Relaxed crystal structures

CeOs2RhB2 (Cmmm), relaxed in r2SCAN:
{"group": "Cmmm", "cell": {"a": 5.64, "b": 9.514, "c": 2.993}, "sites": [["Ce", "2a", 0, 0, 0], ["Os", "4f", 0.25, 0.25, 0.5], ["Rh", "2c", 0.5, 0, 0.5], ["B", "4i", 0, 0.3269, 0]]}
